Relaxed structures: P63/mmc Co(0001) on P63/mmc BN(0001)

7 cells of Co(0001) on 7 of BN(0001), with [4-510] along [5-4-10]; the film is strained by +1.5% and +1.5% in the plane and −1.6% along its normal. The learned potential PET-MAD placed the film on the substrate, for up to three pairs of terminations. DFT then relaxed up to 6 Å on each side of the interface, with the rest of the substrate held and the rest of the film rigid, and the same atoms of each slab alone.

The interface (B42Co42N42), relaxed in r2SCAN+rVV10:
126
Lattice="-1.2511 6.5011 0 -5.0046 -4.3341 0 0 0 43.2" pbc="T T F"
B -4.988 -2.889 7.201
N -4.988 -1.444 7.201
N -2.486 -1.444 7.201
B -3.737 -0.722 7.201
B -1.234 -0.722 7.201
N -3.737 0.723 7.201
N -1.235 0.723 7.201
B -4.988 1.445 7.201
B -2.486 1.445 7.201
N -4.988 2.89 7.201
N -2.486 2.89 7.201
B -3.737 3.612 7.201
B -1.234 3.612 7.201
N -1.235 5.057 7.201
N -5.014 -2.898 10.524
B -5.014 -1.454 10.524
B -2.512 -1.454 10.524
N -3.763 -0.732 10.524
N -1.261 -0.731 10.524
B -3.763 0.713 10.524
B -1.261 0.713 10.524
N -5.014 1.436 10.524
N -2.512 1.436 10.524
B -5.014 2.88 10.524
B -2.512 2.88 10.524
N -3.763 3.603 10.524
N -1.261 3.603 10.524
B -1.261 5.047 10.524
B -5.005 -2.889 13.893
N -5.005 -1.445 13.893
N -2.502 -1.445 13.893
B -3.753 -0.722 13.893
B -1.251 -0.722 13.893
N -3.753 0.722 13.893
N -1.251 0.722 13.893
B -5.005 1.445 13.893
B -2.502 1.445 13.893
N -5.005 2.889 13.893
N -2.502 2.889 13.893
B -3.753 3.612 13.893
B -1.251 3.612 13.893
N -1.251 5.056 13.893
N -5.005 -2.889 17.128
B -5.005 -1.445 17.128
B -2.502 -1.445 17.128
N -3.753 -0.722 17.128
N -1.251 -0.722 17.128
B -3.753 0.722 17.128
B -1.251 0.722 17.128
N -5.005 1.445 17.128
N -2.502 1.445 17.128
B -5.005 2.889 17.128
B -2.502 2.889 17.128
N -3.753 3.612 17.128
N -1.251 3.612 17.128
B -1.251 5.056 17.128
B -5.019 -2.886 20.335
N -5.019 -1.441 20.334
N -2.516 -1.441 20.335
B -3.767 -0.719 20.334
B -1.265 -0.719 20.334
N -3.768 0.726 20.335
N -1.265 0.726 20.335
B -5.019 1.448 20.335
B -2.516 1.448 20.334
N -5.019 2.893 20.333
N -2.516 2.893 20.334
B -3.768 3.615 20.334
B -1.265 3.615 20.335
N -1.265 5.06 20.334
N -5.033 -2.878 23.462
B -5.033 -1.434 23.483
B -2.529 -1.435 23.503
N -3.78 -0.714 23.498
N -1.278 -0.708 23.498
B -3.783 0.732 23.503
B -1.28 0.735 23.503
N -5.034 1.455 23.462
N -2.534 1.455 23.498
B -5.033 2.9 23.466
B -2.531 2.9 23.483
N -3.781 3.622 23.463
N -1.28 3.623 23.459
B -1.28 5.068 23.483
Co -3.445 -1.114 26.495
Co -1.108 -0.217 26.496
Co -5.396 0.43 26.52
Co -3.054 1.358 26.496
Co -0.741 2.276 26.52
Co -5.038 2.898 26.534
Co -2.722 3.823 26.52
Co -4.314 -2.256 28.41
Co -2.001 -1.333 28.398
Co -3.957 0.22 28.398
Co -1.634 1.138 28.398
Co -5.934 1.763 28.41
Co -3.6 2.685 28.41
Co -1.28 3.62 28.407
Co -3.435 -1.126 30.441
Co -1.112 -0.199 30.441
Co -5.399 0.42 30.439
Co -3.076 1.349 30.441
Co -0.755 2.277 30.439
Co -5.043 2.897 30.44
Co -2.72 3.828 30.439
Co -4.324 -2.262 32.392
Co -2.001 -1.334 32.392
Co -3.967 0.214 32.392
Co -1.643 1.143 32.392
Co -5.933 1.762 32.392
Co -3.609 2.691 32.392
Co -1.286 3.62 32.392
Co -3.43 -1.127 34.361
Co -1.107 -0.198 34.361
Co -5.397 0.421 34.361
Co -3.073 1.35 34.361
Co -0.75 2.278 34.361
Co -5.039 2.897 34.361
Co -2.716 3.826 34.361
Co -4.324 -2.262 36.33
Co -2.001 -1.334 36.33
Co -3.967 0.214 36.33
Co -1.643 1.143 36.33
Co -5.933 1.762 36.33
Co -3.609 2.691 36.33
Co -1.286 3.62 36.33

The strained slab of P63/mmc Co(0001) alone (Co42), relaxed in r2SCAN+rVV10:
42
Lattice="-1.2511 6.5011 0 -5.0046 -4.3341 0 0 0 23.04" pbc="T T F"
Co -3.435 -1.127 6.61
Co -1.112 -0.198 6.61
Co -5.401 0.421 6.61
Co -3.078 1.35 6.61
Co -0.754 2.278 6.61
Co -5.044 2.898 6.61
Co -2.72 3.826 6.61
Co -4.323 -2.262 8.513
Co -1.999 -1.333 8.513
Co -3.965 0.215 8.513
Co -1.642 1.143 8.513
Co -5.931 1.762 8.513
Co -3.608 2.691 8.513
Co -1.284 3.62 8.513
Co -3.436 -1.128 10.556
Co -1.112 -0.199 10.556
Co -5.402 0.42 10.556
Co -3.079 1.349 10.556
Co -0.755 2.278 10.556
Co -5.045 2.897 10.556
Co -2.721 3.826 10.556
Co -4.323 -2.262 12.505
Co -2 -1.333 12.505
Co -3.966 0.215 12.505
Co -1.642 1.143 12.505
Co -5.932 1.762 12.505
Co -3.608 2.691 12.505
Co -1.285 3.62 12.505
Co -3.43 -1.127 14.474
Co -1.106 -0.198 14.474
Co -5.396 0.421 14.474
Co -3.072 1.35 14.474
Co -0.749 2.278 14.474
Co -5.038 2.898 14.474
Co -2.715 3.826 14.474
Co -4.323 -2.262 16.443
Co -2 -1.333 16.443
Co -3.966 0.215 16.443
Co -1.642 1.143 16.443
Co -5.932 1.762 16.443
Co -3.608 2.691 16.443
Co -1.285 3.62 16.443
